Relaxed surfaces of Rh3SnBi (Pnma)

Miller indices refer to the conventional cell with roughly a = 7.5 Å, b = 5.6 Å, c = 8.7 Å. A slab's termination, or an adsorbate's site, needn't be the most stable one. Unless it was free, the lattice is the bulk crystal's, which may come from another functional.

A (001) slab (4 Bi, 12 Rh and 4 Sn atoms), relaxed in RPBE:
20
Lattice="5.7274 0 0 0 7.48 0 0 0 21.3888" pbc="T T F"
Bi 4.296 3.159 7.124
Rh 1.432 3.092 7.297
Sn 1.432 0.373 7.561
Rh 0.079 5.515 7.672
Rh 2.785 5.515 7.672
Sn 4.296 7.073 9.204
Rh 2.881 1.904 9.36
Rh 5.71 1.904 9.36
Rh 4.296 4.425 9.788
Bi 1.432 4.44 9.871
Bi 1.432 0.7 11.518
Rh 4.296 0.685 11.601
Rh 2.881 5.644 12.029
Rh 5.71 5.644 12.029
Sn 4.296 3.333 12.184
Rh 0.079 1.775 13.716
Rh 2.785 1.775 13.716
Sn 1.432 4.113 13.828
Rh 1.432 6.832 14.092
Bi 4.296 6.899 14.265

A (001) slab with O added as an adsorbate (4 Bi, 1 O, 12 Rh and 4 Sn atoms), relaxed in RPBE with the first 10 atoms held:
21
Lattice="5.7274 0 0 0 7.48 0 0 0 21.3888" pbc="T T F"
Bi 4.296 3.159 5.874
Rh 1.432 3.092 6.047
Sn 1.432 0.373 6.311
Rh 0.079 5.515 6.422
Rh 2.785 5.515 6.422
Sn 4.296 7.073 7.954
Rh 2.881 1.904 8.11
Rh 5.71 1.904 8.11
Rh 4.296 4.425 8.538
Bi 1.432 4.44 8.621
Bi 1.432 0.683 10.246
Rh 4.296 0.719 10.378
Rh 5.712 5.662 10.748
Rh 2.88 5.662 10.75
Sn 4.296 3.348 10.956
Rh 0.071 1.768 12.538
Rh 2.793 1.767 12.539
Sn 1.432 4.165 12.52
Rh 1.432 6.856 12.862
Bi 4.296 6.795 12.998
O 1.432 1.165 13.938

A (001) slab with O added as an adsorbate (4 Bi, 1 O, 12 Rh and 4 Sn atoms), relaxed in RPBE with the first 10 atoms held:
21
Lattice="5.7274 0 0 0 7.48 0 0 0 21.3888" pbc="T T F"
Bi 4.296 3.159 5.874
Rh 1.432 3.092 6.047
Sn 1.432 0.373 6.311
Rh 0.079 5.515 6.422
Rh 2.785 5.515 6.422
Sn 4.296 7.073 7.954
Rh 2.881 1.904 8.11
Rh 5.71 1.904 8.11
Rh 4.296 4.425 8.538
Bi 1.432 4.44 8.621
Bi 1.43 0.722 10.327
Rh 4.294 0.642 10.366
Rh 2.888 5.611 10.778
Rh 5.702 5.614 10.768
Sn 4.293 3.274 10.885
Rh 0.052 1.846 12.565
Rh 2.809 1.844 12.567
Sn 1.426 4.263 12.615
Rh 1.425 6.859 12.848
Bi 4.291 6.933 12.955
O 1.433 2.603 13.926

A (001) slab with CO added as an adsorbate (4 Bi, 1 C, 1 O, 12 Rh and 4 Sn atoms), relaxed in RPBE with the first 10 atoms held:
22
Lattice="5.7274 0 0 0 7.48 0 0 0 21.3888" pbc="T T F"
Bi 4.296 3.159 5.874
Rh 1.432 3.092 6.047
Sn 1.432 0.373 6.311
Rh 0.079 5.515 6.422
Rh 2.785 5.515 6.422
Sn 4.296 7.073 7.954
Rh 2.881 1.904 8.11
Rh 5.71 1.904 8.11
Rh 4.296 4.425 8.538
Bi 1.432 4.44 8.621
Bi 1.432 0.699 10.275
Rh 4.296 0.733 10.35
Rh 2.885 5.677 10.727
Rh 5.706 5.676 10.728
Sn 4.296 3.349 10.953
Sn 1.433 4.135 12.45
Rh 0.082 1.778 12.548
Rh 2.784 1.778 12.549
Rh 1.433 6.802 12.903
Bi 4.297 6.845 12.967
C 1.433 1.078 14.028
O 1.433 1.237 15.213

A (001) slab with CO added as an adsorbate (4 Bi, 1 C, 1 O, 12 Rh and 4 Sn atoms), relaxed in RPBE with the first 10 atoms held:
22
Lattice="5.7274 0 0 0 7.48 0 0 0 21.3888" pbc="T T F"
Bi 4.296 3.159 5.874
Rh 1.432 3.092 6.047
Sn 1.432 0.373 6.311
Rh 0.079 5.515 6.422
Rh 2.785 5.515 6.422
Sn 4.296 7.073 7.954
Rh 2.881 1.904 8.11
Rh 5.71 1.904 8.11
Rh 4.296 4.425 8.538
Bi 1.432 4.44 8.621
Bi 1.433 0.708 10.299
Rh 4.297 0.645 10.367
Rh 2.885 5.607 10.759
Rh 5.705 5.607 10.758
Sn 4.294 3.26 10.857
Sn 1.431 4.233 12.635
Rh 2.864 1.957 12.719
Rh 5.722 1.957 12.721
Rh 1.431 6.929 12.799
Bi 4.294 6.84 12.965
C 4.293 2.496 14.045
O 4.293 2.88 15.166

A (001) slab with CO added as an adsorbate (4 Bi, 1 C, 1 O, 12 Rh and 4 Sn atoms), relaxed in RPBE with the first 10 atoms held:
22
Lattice="5.7274 0 0 0 7.48 0 0 0 21.3888" pbc="T T F"
Bi 4.296 3.159 5.874
Rh 1.432 3.092 6.047
Sn 1.432 0.373 6.311
Rh 0.079 5.515 6.422
Rh 2.785 5.515 6.422
Sn 4.296 7.073 7.954
Rh 2.881 1.904 8.11
Rh 5.71 1.904 8.11
Rh 4.296 4.425 8.538
Bi 1.432 4.44 8.621
Bi 1.431 0.71 10.273
Rh 4.296 0.736 10.33
Rh 0 5.682 10.761
Rh 2.861 5.682 10.759
Sn 4.295 3.357 10.958
Rh 0.071 1.777 12.467
Rh 2.793 1.777 12.467
Sn 1.432 4.098 12.52
Bi 4.294 6.878 12.942
Rh 1.432 6.762 13.058
C 1.424 7.162 14.881
O 1.418 7.364 16.026
